Relaxed point defects in Ti2V4C5 (P3112)

Each is one defect in a periodic cell, named by the atoms that it adds and removes. Nearby atoms may have rearranged, and its site needn't be the most stable one. Unless it was free, the lattice is the bulk crystal's, which may come from another functional.

Cu in place of one Ti atom (C45CuTi17V36), relaxed in r2SCAN:
99
Lattice="-7.7236 -4.4592 0 7.7236 -4.4592 0 0 0 14.5084" pbc="T T T"
C 1.752 -7.902 0.002
C -0.857 -6.436 0
C 4.292 -6.437 0.002
C -0.823 -3.441 0
V -1.771 -7.779 1.237
V 0.791 -6.529 1.22
V -4.35 -3.321 1.241
V 0.801 -3.316 1.234
V -1.78 -2.07 1.225
V 3.365 -2.072 1.216
Ti -6.786 -4.922 1.272
Ti -1.635 -4.923 1.267
Ti 3.515 -4.927 1.266
C -0.004 -7.874 2.429
C -2.584 -6.439 2.413
C 2.573 -6.439 2.422
C -5.152 -4.932 2.417
C -0.004 -4.924 2.414
C 5.144 -4.932 2.421
C -2.578 -3.417 2.421
C 2.569 -3.416 2.413
C -0.002 -1.979 2.421
V 1.758 -7.758 3.613
V -0.806 -6.531 3.629
Ti -3.52 -4.924 3.568
Ti 1.632 -4.909 3.554
Ti 6.776 -4.912 3.58
V -0.807 -3.322 3.605
V 4.319 -3.312 3.588
V -3.368 -2.075 3.619
V 1.766 -2.057 3.619
C 0.854 -6.451 4.823
C -4.337 -3.443 4.841
C 0.816 -3.449 4.836
C 5.961 -3.445 4.82
C -1.715 -1.971 4.841
C 3.429 -1.979 4.833
V 0.105 -5.002 6.048
Cu -0.01 -7.933 6.084
V -2.642 -6.571 6.056
V 2.454 -6.576 6.083
V -5.033 -4.954 6.064
V 5.289 -4.94 6.067
Ti -2.638 -3.403 6.112
Ti 2.508 -3.408 6.105
V -0.1 -2.099 6.079
C 1.671 -4.994 7.247
C 4.31 -3.468 7.245
C 1.696 -1.989 7.246
C -0.867 -6.46 7.257
C -3.468 -4.982 7.254
C -5.975 -3.477 7.261
C -0.853 -3.473 7.256
C -3.449 -1.992 7.262
C -0.898 -0.543 7.254
V 0.899 -6.358 8.444
V -4.231 -6.347 8.445
Ti -1.687 -5.057 8.395
Ti 3.453 -5.04 8.4
V 0.708 -3.502 8.433
V 5.88 -3.495 8.428
Ti 0.876 -0.578 8.397
V -4.434 -3.497 8.456
V -1.67 -1.887 8.471
C -2.571 -6.489 9.67
C 2.577 -6.489 9.675
C -5.15 -4.961 9.675
C 0.001 -4.964 9.67
C 5.154 -4.96 9.673
C 0.004 -2.027 9.672
V -0.91 -6.344 10.89
V 4.24 -6.342 10.899
Ti -3.452 -5.041 10.942
Ti 1.697 -5.04 10.941
V -5.856 -3.496 10.906
V -0.708 -3.494 10.906
V 4.44 -3.498 10.904
V 1.667 -1.886 10.89
Ti -0.878 -0.581 10.944
C 0.876 -6.449 12.091
C -1.676 -4.977 12.091
C 3.472 -4.977 12.089
C -4.295 -3.465 12.093
C 0.853 -3.467 12.089
C 6.002 -3.466 12.091
C -1.699 -1.992 12.091
C 3.451 -1.992 12.087
C 0.899 -0.519 12.091
Ti 0.063 -7.864 13.238
Ti -2.513 -3.406 13.241
Ti 2.637 -3.405 13.237
V -2.478 -6.557 13.274
V 2.671 -6.557 13.275
V -5.264 -4.956 13.288
V -0.113 -4.958 13.287
V 5.036 -4.957 13.289
V 0.096 -2.098 13.274
C 4.328 -3.444 14.507
C 1.716 -1.974 14.507

Cu in place of one V atom (C45CuTi18V35), relaxed in r2SCAN:
99
Lattice="-7.7236 -4.4592 0 7.7236 -4.4592 0 0 0 14.5084" pbc="T T T"
C -0.847 -6.438 0.002
C -0.811 -3.446 0.002
C 4.337 -3.446 0
C -3.423 -1.976 -0.001
V -1.759 -7.78 1.24
V 0.812 -6.529 1.216
V -4.333 -3.323 1.223
V 0.819 -3.328 1.232
V -1.768 -2.078 1.222
V 3.381 -2.075 1.214
Ti -6.771 -4.928 1.257
Ti -1.618 -4.929 1.275
Ti 3.527 -4.927 1.265
C 0.014 -7.887 2.409
C -2.562 -6.446 2.419
C 2.589 -6.446 2.412
C -5.129 -4.933 2.405
C 0.007 -4.932 2.44
C 5.161 -4.933 2.418
C -2.566 -3.419 2.414
C 2.59 -3.42 2.416
C 0.011 -1.975 2.409
V 1.802 -7.811 3.571
V -0.75 -6.548 3.621
Ti -3.484 -4.928 3.564
Ti 1.64 -4.927 3.579
Ti 6.785 -4.926 3.565
V -0.765 -3.305 3.609
V 4.355 -3.321 3.605
V -3.364 -2.076 3.614
V 1.816 -2.05 3.592
C -1.748 -7.896 4.842
C 0.872 -6.479 4.805
C -4.321 -3.449 4.831
C 0.818 -3.375 4.793
C -1.716 -1.981 4.84
C 3.431 -1.981 4.837
Cu 0.044 -4.952 6.037
Ti -0.07 -7.848 6.12
V -2.669 -6.57 6.093
V 2.467 -6.56 6.052
V -5.027 -4.961 6.055
V 5.257 -4.96 6.067
Ti -2.633 -3.402 6.117
Ti 2.481 -3.424 6.104
V -0.108 -2.103 6.094
C 1.713 -7.918 7.249
C -3.468 -4.981 7.249
C 1.685 -2 7.25
C -0.922 -6.501 7.303
C 4.275 -6.449 7.262
C 1.699 -4.981 7.294
C 6.82 -4.969 7.266
C 4.275 -3.473 7.26
C -0.892 -3.418 7.296
V 0.91 -6.315 8.42
Ti -1.7 -5.054 8.406
Ti 3.459 -5.046 8.412
V -4.446 -3.491 8.429
V 0.687 -3.499 8.414
Ti 0.879 -0.582 8.401
V -4.246 -6.341 8.45
V 5.834 -3.508 8.456
V -1.675 -1.861 8.48
C -2.583 -6.487 9.679
C 2.573 -6.489 9.675
C -5.151 -4.956 9.669
C -0.005 -4.959 9.667
C 5.14 -4.958 9.692
C 0.002 -2.02 9.679
V -0.915 -6.336 10.9
V 4.243 -6.344 10.897
Ti -3.455 -5.04 10.943
Ti 1.694 -5.043 10.942
V -5.853 -3.49 10.902
V -0.708 -3.493 10.906
V 4.435 -3.492 10.913
V 1.66 -1.883 10.889
Ti -0.877 -0.575 10.951
C -1.719 -7.921 12.096
C 0.875 -6.451 12.085
C -4.273 -6.449 12.093
C -6.823 -4.978 12.091
C -1.676 -4.976 12.093
C 3.473 -4.978 12.093
C -4.295 -3.465 12.091
C 0.856 -3.465 12.088
C -1.697 -1.992 12.095
Ti 0.068 -7.865 13.239
Ti -2.507 -3.407 13.242
Ti 2.641 -3.407 13.237
V -2.473 -6.556 13.281
V 2.674 -6.556 13.274
V -5.256 -4.96 13.285
V -0.108 -4.957 13.292
V 5.039 -4.958 13.291
V 0.102 -2.099 13.277
C 1.762 -7.9 14.503
C 1.726 -1.982 14.504

Cu in place of one C atom (C44CuTi18V36), relaxed in r2SCAN:
99
Lattice="-7.7236 -4.4592 0 7.7236 -4.4592 0 0 0 14.5084" pbc="T T T"
C -0.862 -6.427 0.009
C -5.959 -3.443 0.006
C -0.847 -3.413 0.03
C 4.327 -3.439 0.007
C -3.386 -1.984 0.029
C 1.726 -1.979 0.007
V -1.771 -7.782 1.243
V 0.802 -6.527 1.207
V 0.806 -3.326 1.242
V -1.768 -2.063 1.239
V 3.372 -2.077 1.225
Ti -6.772 -4.931 1.285
Ti -1.648 -4.927 1.298
Ti 3.523 -4.929 1.28
V -4.338 -3.337 1.261
C 0.003 -7.876 2.424
C -2.575 -6.444 2.429
C 2.576 -6.445 2.426
C -5.144 -4.935 2.43
C -0.003 -4.933 2.428
C 5.15 -4.926 2.432
C -2.571 -3.415 2.436
C 2.575 -3.421 2.423
C 0.008 -1.984 2.434
V 1.767 -7.781 3.604
V -0.796 -6.533 3.616
Ti -3.514 -4.927 3.575
Ti 1.631 -4.929 3.57
Ti 6.784 -4.926 3.572
V -0.805 -3.323 3.615
V 4.343 -3.325 3.607
V -3.373 -2.071 3.629
V 1.781 -2.076 3.621
C -1.754 -7.904 4.836
C 0.854 -6.439 4.836
C -4.332 -3.444 4.836
C 0.819 -3.447 4.836
C -1.718 -1.978 4.836
C 3.428 -1.983 4.836
V -5.042 -4.962 6.043
Ti -0.065 -7.867 6.103
V -2.674 -6.56 6.058
V 2.473 -6.558 6.068
V 0.111 -4.963 6.057
V 5.262 -4.964 6.051
Ti -2.639 -3.412 6.097
Ti 2.509 -3.412 6.1
V -0.098 -2.098 6.065
C -0.878 -6.45 7.245
C -3.477 -4.985 7.236
C 1.673 -4.983 7.248
C -6.003 -3.467 7.246
C -0.856 -3.466 7.243
C 4.297 -3.475 7.238
C -3.447 -1.996 7.242
C 1.692 -1.997 7.24
C -0.899 -0.52 7.249
V -4.246 -6.356 8.434
Ti -1.706 -5.028 8.374
Ti 3.459 -5.047 8.387
V -4.428 -3.493 8.411
V 0.705 -3.494 8.429
V 5.858 -3.494 8.431
V -1.664 -1.882 8.447
Ti 0.881 -0.587 8.392
V 0.904 -6.349 8.465
C -2.617 -6.479 9.643
C -5.124 -4.994 9.643
C 2.577 -6.495 9.666
C -0.015 -4.959 9.663
C 5.152 -4.964 9.665
C -0.007 -2.028 9.665
V -1.043 -6.333 10.788
Ti 1.799 -4.86 10.79
V -5.776 -3.604 10.812
V 4.238 -6.345 10.898
Ti -3.453 -5.044 10.945
V -0.713 -3.503 10.912
V 4.419 -3.498 10.904
V 1.668 -1.906 10.89
Ti -0.869 -0.564 10.932
C -1.724 -7.915 12.08
Cu 0.867 -6.446 12.09
C -6.814 -4.976 12.081
C -1.688 -4.971 12.09
C 3.477 -4.989 12.1
C -4.28 -3.475 12.09
C 0.843 -3.468 12.1
C -1.696 -1.987 12.078
C 3.447 -1.997 12.102
Ti -2.508 -3.406 13.236
Ti 2.628 -3.425 13.249
V -2.472 -6.549 13.269
V -5.259 -4.957 13.282
V 5.06 -4.951 13.291
V 0.09 -2.078 13.277
Ti -0.041 -8.046 13.391
V 2.807 -6.573 13.368
V -0.186 -4.849 13.393
